Relaxed crystal structures

TlCuTiTe3 (P21/m), relaxed in r2SCAN+rVV10:
{"group": "P2_1/m", "cell": {"a": 8.503, "b": 3.973, "c": 10.366, "beta": 112.24}, "sites": [["Tl", "2e", 0.2195, 0.25, 0.2115], ["Cu", "2e", 0.4222, 0.25, 0.8994], ["Ti", "2e", 0.79, 0.25, 0.3255], ["Te", "2e", 0.4247, 0.25, 0.651], ["Te", "2e", 0.751, 0.25, 0.0563], ["Te", "2e", 0.9548, 0.25, 0.6221]]}

TlTe (I4/mcm), relaxed in r2SCAN+rVV10:
{"group": "I4/mcm", "cell": {"a": 12.998, "c": 6.171}, "sites": [["Tl", "16k", 0.08, 0.2298, 0], ["Te", "8h", 0.1638, 0.6638, 0], ["Te", "4d", 0, 0.5, 0], ["Te", "4a", 0, 0, 0.25]]}

Tl3TiTe5 (P63/mcm), relaxed in r2SCAN+rVV10:
{"group": "P6_3/mcm", "cell": {"a": 10.263, "c": 6.158}, "sites": [["Tl", "6g", 0.6073, 0, 0.25], ["Ti", "2b", 0, 0, 0], ["Te", "6g", 0.2223, 0, 0.25], ["Te", "4d", "1/3", "2/3", 0]]}

Tl2Te3 (Immm), relaxed in r2SCAN+rVV10:
{"group": "Immm", "cell": {"a": 9.445, "b": 8.348, "c": 4.313}, "sites": [["Tl", "4f", 0.203, 0.5, 0], ["Te", "2a", 0, 0, 0], ["Te", "4h", 0, 0.2582, 0.5]]}

Cu2Te3 (Immm), relaxed in r2SCAN+rVV10:
{"group": "Immm", "cell": {"a": 4.156, "b": 4.02, "c": 15.63}, "sites": [["Cu", "4i", 0, 0, 0.2603], ["Te", "2a", 0, 0, 0], ["Te", "4j", 0, 0.5, 0.1458]]}

TlTe3 (P4/mbm), relaxed in r2SCAN+rVV10:
{"group": "P4/mbm", "cell": {"a": 8.082, "c": 3.967}, "sites": [["Tl", "2a", 0, 0, 0], ["Te", "2d", 0, 0.5, 0], ["Te", "4h", 0.1925, 0.6925, 0.5]]}

TlTe2 (Immm), relaxed in r2SCAN+rVV10:
{"group": "Immm", "cell": {"a": 17.506, "b": 8.229, "c": 4.225}, "sites": [["Tl", "2d", 0, 0.5, 0], ["Tl", "4f", 0.2258, 0.5, 0], ["Te", "4e", 0.1092, 0, 0], ["Te", "8n", 0.3843, 0.2419, 0]]}

TlTe2 (Pmmm), relaxed in r2SCAN+rVV10:
{"group": "Pmmm", "cell": {"a": 17.514, "b": 8.239, "c": 4.215}, "sites": [["Tl", "2k", 0.1111, 0.5, 0], ["Tl", "2k", 0.3357, 0.5, 0], ["Tl", "2j", 0.3863, 0, 0.5], ["Te", "1a", 0, 0, 0], ["Te", "2n", 0, 0.2556, 0.5], ["Te", "2i", 0.2222, 0, 0], ["Te", "4z", 0.2294, 0.2587, 0.5], ["Te", "1h", 0.5, 0.5, 0.5], ["Te", "2o", 0.5, 0.2377, 0]]}
